Relaxed structures: amorphous Hf58Y36Al6 oxide

A learned potential made each cell by melting and quenching, and DFT then relaxed it at 0 K.

A cell of the glass, with its volume free (Al2Hf21O63Y12), relaxed in r2SCAN+rVV10:
98
Lattice="10.6626 0 0 0 10.6626 0 0 0 10.6626" pbc="T T T"
O 10.624 6.949 0.129
O 7.791 6.124 0.313
O 4.747 6.842 0.294
O 10.14 9.529 0.547
Hf 7.659 0.835 0.556
O 0.349 1.629 0.585
Hf 1.234 8.423 0.645
O 7.829 2.915 0.661
Al 3.402 5.922 1.019
Y 5.589 9.008 1.301
O 5.988 0.824 1.706
Y 2.212 0.904 1.703
O 1.233 3.688 1.709
Hf 0.482 5.598 1.698
Y 5.626 3.375 1.768
O 2.183 7.021 1.776
O 8.066 8.618 1.841
O 8.921 0.733 2.214
Hf 10.074 2.587 2.223
Hf 8.016 6.629 2.255
O 3.989 4.928 2.364
O 1.212 9.613 2.41
O 9.361 4.757 2.495
O 3.805 2.214 2.611
O 10.134 7.338 2.629
Hf 9.769 9.44 2.636
O 3.917 9.792 2.564
O 6.769 4.978 2.812
O 6.229 7.59 3.096
O 0.85 1.834 3.29
Hf 4.803 0.727 3.605
Y 2.35 3.556 3.749
O 1.055 5.293 3.742
O 6.234 2.574 3.959
Y 5.083 5.968 4.034
Hf 2.465 9.068 4.023
O 9.12 2.703 4.098
Hf 8.128 4.401 4.298
O 8.283 6.566 4.297
O 6.265 10.147 4.273
O 2.761 0.393 4.353
O 3.363 7.31 4.447
O 8.84 9.673 4.452
Y 7.91 0.996 4.759
O 0.615 8.788 4.801
Y 10.613 6.663 4.933
Hf 7.147 8.393 4.854
O 3.837 4.473 5.37
O 4.641 1.381 5.562
O 6.612 4.914 5.603
Hf 5.498 3.174 5.864
O 5.722 7.424 5.872
O 9.364 4.919 5.963
O 2.041 2.707 6.074
O 3.098 9.306 6.121
Hf 2.857 0.767 6.38
O 7.214 2.418 6.397
O 8.654 7.814 6.37
Hf 3.499 7.353 6.486
Y 10.033 9.596 6.527
O 9.648 1.134 6.577
O 1.532 6.788 6.683
Y 10.605 3.118 6.907
Al 2.993 4.189 7.04
O 7.504 10.355 6.952
Hf 7.896 6.086 7.115
O 4.308 3.099 7.608
O 3.878 5.683 7.752
O 1.505 10.537 7.777
Hf 8.061 1.452 7.933
O 4.125 0.46 8
O 1.561 4.279 8.134
O 4.386 8.132 8.209
O 8.857 3.272 8.345
O 6.777 4.991 8.492
Y 6.058 9.639 8.471
O 9.267 6.047 8.577
O 6.881 7.51 8.568
O 10.094 9.146 8.633
O 0.592 2.071 8.756
Y 0.888 6.26 8.808
Hf 3.052 9.575 8.947
Hf 5.306 6.266 9.095
O 6.454 1.328 9.292
Hf 4.635 2.209 9.343
Hf 0.192 0.251 9.533
O 8.942 0.802 9.632
O 2.113 7.888 9.557
Hf 8.341 4.424 9.915
Y 8.736 8.047 9.989
Hf 1.323 3.291 10.197
O 4.517 9.856 10.247
O 5.174 3.875 10.312
O 7.151 9.631 10.401
O 2.992 2.109 10.454
O 1.899 10.239 10.513
O 10.254 4.385 10.588
O 2.203 5.202 10.579

A cell of the glass, with its volume free (Al2Hf21O66Y14), relaxed in r2SCAN+rVV10:
103
Lattice="11.0754 0 0 0 11.0754 0 0 0 11.0754" pbc="T T T"
O 5.398 2.798 0.045
O 7.883 6.148 0.026
O 6.868 10.759 0.028
O 8.4 2.308 0.182
Hf 6.875 4.268 0.153
O 9.749 10.341 0.517
Y 6.006 7.358 0.701
O 2.709 5.355 0.851
O 10.799 5.384 0.853
O 0.998 0.429 1.007
O 10.824 8.173 1.011
Hf 8.403 0.535 1.134
O 3.165 2.224 1.087
Y 5.229 0.889 1.226
Y 10.222 3.316 1.67
O 8.293 4.357 1.839
O 4.167 7.684 1.758
O 5.897 5.119 1.878
Y 9.152 6.617 1.913
Y 1.423 6.688 2.027
O 7.499 8.227 2.091
Y 3.962 4.081 2.207
Hf 0.012 9.97 2.177
O 1.702 8.878 2.444
O 3.711 11.025 2.443
O 9.783 1.075 2.491
O 6.972 0.193 2.564
Hf 2.128 1.316 2.591
O 5.745 2.633 2.885
O 0.869 2.897 2.882
Hf 3.672 9.1 2.937
O 10.906 6.409 3.414
O 9.662 9.303 3.404
Hf 7.071 4.375 3.49
O 2.75 5.45 3.547
Hf 7.525 9.462 3.72
O 1.02 11.053 3.858
O 8.216 6.022 3.976
O 5.514 9.281 4.03
O 3.118 2.335 4.087
O 8.1 2.744 4.153
Hf 6.563 1.414 4.384
Y 9.808 1.436 4.733
Y 1.545 3.969 4.684
O 5.715 5.46 4.717
O 3.133 8.535 4.766
O 8.023 0.107 4.895
Y 10.138 7.684 4.949
O 5.011 0.358 5.311
O 10.579 3.584 5.292
O 7.986 8.324 5.328
Y 3.681 6.338 5.355
Al 1.244 10.45 5.581
Hf 7.101 6.555 5.68
O 5.823 2.659 5.782
O 0.569 8.872 5.937
Hf 4.458 9.569 5.939
Hf 3.866 1.935 6.005
O 3.696 4.122 6.025
O 5.363 7.686 6.155
O 0.06 0.489 6.299
O 7.847 4.641 6.299
O 1.683 5.752 6.346
O 2.792 10.904 6.438
O 1.933 2.538 6.644
Hf 9.737 4.47 6.856
O 9.92 6.514 6.868
O 9.499 2.4 7.344
Y 5.877 4.116 7.406
O 3.207 8.346 7.41
Hf 2.468 4.358 7.677
O 6.706 6.341 7.719
Y 1.02 7.548 7.654
Hf 0.38 1.754 7.772
O 5.316 9.73 7.946
O 4.321 2.417 8.028
O 4.128 5.695 8.023
O 0.478 3.834 8.14
Hf 5.065 7.559 8.258
O 7.454 0.8 8.546
O 9.391 4.633 9.049
Y 3.073 10.017 8.99
Hf 8.552 2.261 9.126
O 1.66 5.965 9.096
Y 8.354 6.785 9.073
O 8.757 9.138 9.15
O 7.061 3.634 9.218
O 1.002 9.345 9.175
Hf 6.95 10.108 9.246
O 1.891 1.224 9.32
O 10.373 1.09 9.464
O 10.502 7.051 9.592
O 2.872 3.918 9.667
O 6.464 8.113 9.692
O 3.8 7.86 9.92
Hf 3.803 2.174 9.961
Hf 0.079 4.954 9.977
Hf 3.437 5.863 10.203
Hf 10.462 8.957 10.222
O 4.283 0.226 10.31
O 5.389 5.537 10.465
Al 0.648 1.356 10.612
O 0.245 3.05 10.894

A cell of the glass, with its volume free (Al3Hf21O66Y13), relaxed in r2SCAN+rVV10:
103
Lattice="11.0123 0 0 0 11.0123 0 0 0 11.0123" pbc="T T T"
O 2.945 5.083 0.18
O 6.395 5.39 0.229
Hf 7.712 7.722 0.353
Hf 4.787 9.52 0.644
O 2.456 2.255 0.892
Y 1.584 8.337 0.941
Y 9.852 10.405 0.902
O 0.514 3.961 1.006
O 3.795 7.586 1.014
O 8.918 6.297 1.295
Hf 0.629 1.977 1.503
Al 1.8 5.121 1.547
O 7.646 9.671 1.491
O 4.99 0.379 1.565
O 0.586 6.417 1.633
O 6.996 3.326 1.745
O 0.909 10.924 1.781
Y 7.152 1.143 1.911
O 6.595 7.312 2.136
Hf 7.109 5.292 2.248
O 10.571 8.782 2.25
O 9.408 1.107 2.294
O 4.882 9.227 2.824
O 2.675 5.183 3.041
Hf 10.07 6.909 2.981
O 2.179 8.57 3.081
Y 4.053 7.076 3.245
Hf 6.941 9.006 3.318
O 0.393 2.572 3.419
O 5.528 5.151 3.429
Hf 4.454 0.192 3.528
O 8.611 5.285 3.617
Hf 1.015 10.081 3.612
O 6.649 10.988 3.714
Al 9.929 1.682 3.906
O 5.029 2.1 3.998
O 8.642 8.069 4.064
O 2.52 0.273 4.217
O 0.35 6.307 4.355
Al 5.117 3.798 4.473
O 8.443 2.244 4.673
Y 1.575 4.162 4.704
O 10.641 0.34 4.774
O 6.1 8.04 4.939
Hf 8.471 4.206 5.343
O 0.393 9.046 5.274
O 10.449 4.103 5.444
O 3.257 7.56 5.405
O 4.786 10.732 5.532
O 3.889 4.343 5.602
Y 6.628 1.076 5.697
O 6.424 3.666 5.742
Hf 1.337 7.353 5.725
O 8.16 10.258 5.884
Hf 7.883 7.954 6.03
Y 2.687 0.986 6.419
O 1.524 2.76 6.415
O 8.09 6 6.421
Hf 10.088 10.274 6.418
Y 4.736 8.744 6.539
O 1.442 5.493 6.72
O 9.598 8.377 7
O 4.48 2.124 7.255
O 8.829 3.68 7.334
Hf 4.975 4.154 7.342
Hf 10.999 3.908 7.38
O 6.656 8.546 7.525
O 1.11 10.639 7.462
O 1.196 7.896 7.716
O 3.761 10.364 7.938
O 6.658 0.782 7.976
O 5.931 5.83 8.133
O 10.625 2.158 8.232
O 9.496 10.906 8.348
Hf 7.891 5.262 8.386
O 10.287 5.644 8.397
O 6.611 3.507 8.628
Hf 1.882 6.017 8.635
O 3.578 4.746 8.719
Y 8.506 1.997 8.779
O 3.416 7.54 8.766
Hf 2.326 9.281 8.847
Hf 4.746 0.981 8.934
Y 10.244 7.954 8.984
Y 7.323 9.93 8.98
Hf 0.487 0.68 9.15
O 2.452 1.411 9.151
O 1.131 4.164 9.27
O 8.411 6.743 9.69
O 0.566 9.7 9.978
O 8.571 3.992 10.075
O 5.57 10.624 10.093
O 4.744 2.619 10.216
Hf 2.771 3.26 10.237
Y 4.671 6.374 10.223
O 0.873 6.955 10.159
O 8.886 9.097 10.388
O 6.001 8.209 10.507
O 7.486 1.529 10.725
Hf 6.642 3.382 10.718
Y 10.326 5.214 10.722
O 3.048 9.672 10.705
O 10.617 1.288 10.851

A cell of the glass, with its volume free (Al2Hf21O66Y14), relaxed in r2SCAN+rVV10:
103
Lattice="11.0119 0 0 0 11.0119 0 0 0 11.0119" pbc="T T T"
O 0.082 2.869 0.096
Y 8.743 5.681 0.254
O 6.515 6.391 0.327
O 5.924 3.526 0.368
O 3.141 10.343 0.352
O 0.713 0.276 0.644
O 8.553 7.939 0.594
O 9.182 10.495 0.57
O 8.759 2.012 0.693
O 3.498 2.088 0.657
O 1.438 8.581 0.922
O 6.402 0.971 1.023
O 2.975 6.196 1.145
O 5.206 8.87 1.524
Y 10.299 8.886 1.653
Hf 2.492 0.676 1.796
Hf 6.867 7.867 1.802
Hf 8.15 0.556 2.069
Hf 5.277 2.662 2.128
Hf 10.53 3.054 2.1
O 9.254 4.564 2.073
Y 3.186 8.342 2.128
O 7.67 9.547 2.598
O 0.997 4.171 2.806
O 3.918 3.972 2.878
O 9.662 7.241 2.87
O 1.135 1.552 2.979
Hf 2.514 5.446 2.966
O 4.071 1.298 3.166
O 9.224 1.944 3.237
O 2.569 10.143 3.24
O 6.76 3.324 3.28
O 6.733 6.784 3.431
O 9.917 10.354 3.425
O 1.326 7.133 3.48
O 6.998 0.652 3.792
Y 8.478 5.552 3.974
O 3.785 6.933 3.963
Al 10.664 7.6 4.286
Y 2.568 2.744 4.382
Hf 8.1 9.921 4.572
Y 0.755 10.773 4.597
Hf 7.723 2.341 4.747
Y 4.34 10.664 4.85
O 2.125 4.94 5.085
O 10.335 6.093 5.148
O 9.162 8.39 5.188
O 6.286 9.351 5.302
O 9.076 3.745 5.415
Y 5.676 7.16 5.441
O 0.727 8.604 5.353
Hf 2.27 7.224 5.457
O 2.566 0.748 5.608
O 0.677 2.62 5.572
O 8.331 0.531 6.005
O 6.354 3.26 6.031
O 3.511 8.8 6.043
Hf 0.107 4.491 6.056
O 7.623 6.2 6.121
O 5.285 0.645 6.565
O 3.377 2.979 6.587
O 0.25 0.207 6.714
O 3.896 6.385 6.799
O 1.26 6.19 7.005
Y 9.457 7.273 7.037
Hf 1.597 1.652 7.208
Hf 5.221 2.371 7.455
Y 7.731 4.442 7.503
Hf 9.53 0.364 7.646
Hf 2.859 4.819 7.571
O 5.918 7.996 7.557
Y 6.473 10.128 7.633
O 9.907 5.002 7.672
O 8.788 9.438 7.782
O 1.139 3.664 7.857
Hf 3.821 8.249 8.096
O 7.054 2.513 8.312
O 10.358 2.002 8.609
O 4.528 9.957 8.67
O 6.087 5.271 8.771
O 3.995 3.406 8.973
O 2.053 8.467 9.006
O 2.312 1.051 9.054
O 8.519 7.102 9.088
Hf 10.626 3.958 9.319
Hf 6.49 7.145 9.319
O 10.689 10.562 9.266
O 8.294 0.515 9.409
O 2.661 5.476 9.407
O 5.278 1.288 9.573
O 8.607 3.915 9.83
O 4.511 7.367 9.817
Al 3.615 1.931 9.912
O 6.865 9.191 9.857
Hf 8.941 9.195 9.889
Hf 1.39 9.879 10.244
Hf 7.143 2.271 10.305
O 10.755 8.408 10.343
O 10.778 5.516 10.521
Y 1.435 6.822 10.512
Hf 10.189 1.086 10.554
Y 4.546 5.164 10.569
Y 5.235 10.327 10.784

A cell of the glass, with its volume free (Al2Hf21O63Y12), relaxed in r2SCAN+rVV10:
98
Lattice="10.6816 0 0 0 10.6816 0 0 0 10.6816" pbc="T T T"
Hf 1.016 1.252 0
O 7.257 3.245 0.113
Y 0.722 7.973 0.283
Y 3.462 10.023 0.253
Hf 7.416 5.241 0.356
O 9.562 4.24 0.529
O 9.248 8.298 0.544
Hf 6.612 9.601 0.629
O 5.222 0.507 0.995
O 4.14 3.15 0.968
O 4.753 8.444 1.004
O 1.355 9.94 0.987
O 1.141 6.126 1.319
Hf 2.999 4.813 1.367
Y 8.694 2.288 1.454
O 7.802 0.306 1.711
O 0 1.245 1.823
O 2.492 1.283 1.88
O 1.403 3.813 2.016
O 5.993 5.358 2.006
O 8.52 5.899 2.039
Hf 10.365 5.048 2.231
O 3.445 6.482 2.277
O 0.182 8.216 2.579
O 6.791 8.936 2.624
Hf 4.279 1.808 2.675
Y 8.732 7.89 2.709
O 6.39 2.39 2.833
Y 5.303 7.331 2.912
Hf 0.403 10.158 2.933
O 9.828 3.283 3.179
Hf 1.162 2.322 3.295
O 3.851 3.875 3.34
Y 1.929 7.298 3.569
Hf 7.133 0.255 3.723
Hf 5.986 4.215 3.663
O 5.123 0.236 3.759
O 9.127 9.818 3.91
O 1.945 9.589 3.988
O 0.142 5.909 4.107
O 0.147 0.971 4.422
O 2.906 1.748 4.421
O 3.928 7.98 4.499
O 7.702 4.579 4.609
O 5.583 5.95 4.873
O 8.154 7.356 4.869
O 7.672 1.771 5.121
O 1.031 3.381 5.191
O 2.549 5.659 5.157
Y 3.745 10.054 5.228
O 5.118 3.125 5.339
Y 9.306 3.331 5.312
Hf 3.145 3.692 5.399
O 7.071 9.967 5.633
Hf 8.921 9 5.798
Hf 7.459 5.944 6.107
Hf 0.616 6.038 6.133
O 0.047 7.963 6.116
Hf 4.159 6.833 6.207
Y 0.828 1.296 6.414
Hf 6.356 2.178 6.62
O 9.414 5.278 6.561
O 4.917 0.636 6.933
O 4.769 8.673 6.875
O 2.3 7.349 7.012
O 10.02 10.276 7.01
O 2.38 10.509 7.07
O 2.609 2.514 7.183
O 7.03 4.018 7.191
O 3.885 4.888 7.19
O 9.796 2.302 7.448
O 5.854 6.367 7.462
O 7.841 8.237 7.466
Hf 6.297 9.736 7.657
Al 3.482 1.111 7.879
O 1.021 4.931 7.879
Hf 1.276 8.866 7.882
O 7.256 0.977 8.012
Al 5.572 4.646 8.074
O 4.946 2.898 8.309
Hf 9.212 0.591 8.636
Hf 2.584 4.099 8.682
O 10.54 7.851 8.897
Y 9.914 3.996 9.021
O 0.535 0.002 9.164
O 8.527 5.765 9.356
Hf 8.569 7.783 9.404
O 2.51 8.494 9.52
O 5.36 9.546 9.455
O 3.168 1.078 9.605
O 7.959 9.846 9.556
O 1.301 3.096 9.84
O 5.73 5.145 9.768
Y 4.723 7.2 9.777
O 3.138 5.433 10.085
O 9.686 1.787 10.154
Y 5.45 2.26 10.303
O 6.859 7.463 10.606

A cell of the glass, with its volume free (Al2Hf21O66Y14), relaxed in r2SCAN+rVV10:
103
Lattice="11.0044 0 0 0 11.0044 0 0 0 11.0044" pbc="T T T"
Y 9.257 1.45 0.068
Hf 2.079 6.353 0.147
Hf 5.187 6.013 0.416
O 3.726 2.128 0.543
Y 0.041 9.244 0.619
O 1.947 3.794 0.816
Hf 10.912 4.185 0.79
O 1.693 10.728 0.821
O 5.709 4.102 0.891
O 8.963 6.017 1.016
O 9.128 10.425 1.014
Hf 1.811 1.634 1.194
O 6.238 0.417 1.37
O 2.042 8.15 1.443
Y 5.992 9.275 1.361
O 10.871 2.16 1.538
O 3.499 5.787 1.517
O 0.601 6.019 1.463
O 8.013 2.384 1.781
O 6.244 6.834 1.881
O 3.942 9.82 2.101
Y 7.58 4.565 2.181
Y 4.006 3.758 2.288
O 9.822 4.179 2.479
O 10.152 8.365 2.487
Al 6.772 1.431 2.613
Hf 10.187 6.386 2.827
O 2.548 2.095 3.005
Hf 8.939 9.893 2.969
O 7.153 8.931 3.208
O 10.455 0.241 3.303
Hf 2.745 8.563 3.272
Hf 9.647 2.168 3.377
O 5.342 2.072 3.471
O 5.667 4.948 3.623
O 7.929 0.716 3.735
O 8.339 6.187 3.707
Hf 3.692 0.678 3.983
Hf 6.45 6.937 4.032
O 2.126 10.332 4.087
O 1.237 7.566 4.247
O 8.164 3.435 4.316
O 4.391 7.702 4.258
O 10.823 5.222 4.371
O 4.875 10.389 4.937
O 10.744 2.099 5.045
O 9.209 9.668 5.021
Y 5.996 3.517 5.303
Y 0.217 10.794 5.342
Hf 9.034 4.86 5.538
Y 6.989 10.711 5.543
O 3.323 1.685 5.629
O 2.459 5.061 5.712
Hf 0.842 6.31 5.736
O 6.767 8.282 5.706
O 7.116 5.553 5.864
Y 1.481 2.999 6.046
O 9.781 6.804 6.07
Hf 4.611 8.625 6.126
O 6.603 1.664 6.398
Hf 8.831 8.418 6.563
O 2.743 9.293 6.642
O 10.89 4.569 6.774
O 8.465 3.684 7.14
O 4.918 4.384 7.054
O 1.219 0.884 7.225
O 10.72 9.175 7.226
O 8.358 10.75 7.309
Y 3.592 0.412 7.52
O 1.713 6.872 7.526
O 5.359 9.942 7.475
Hf 3.338 5.439 7.556
O 4.569 7.167 7.56
Hf 7.939 1.816 7.91
O 2.174 3.747 8.019
Y 6.809 4.956 8.107
Hf 1.455 8.789 8.137
O 7.867 8.102 8.282
O 10.027 2.102 8.471
Hf 10.276 4.23 8.692
Al 0.439 1.035 8.812
O 8.913 5.637 8.844
O 4.065 1.942 8.966
O 6.74 2.979 9.038
Y 5.717 8.461 9.114
O 2.476 10.278 9.126
Y 8.742 9.867 9.366
O 7.688 0.746 9.725
Hf 2.845 3.247 9.847
O 3.507 5.281 9.802
O 6.45 6.261 9.845
O 10.648 10.853 9.831
O 0.634 5.122 9.979
O 1.259 2.003 10.071
O 1.736 8.077 10.061
O 9.983 8.133 10.133
Hf 8.449 6.93 10.322
O 4.917 10.266 10.362
Y 5.642 1.477 10.473
O 9.524 3.568 10.539
O 7.306 8.642 10.706
O 4.328 7.815 10.864
Hf 3.13 9.536 10.989
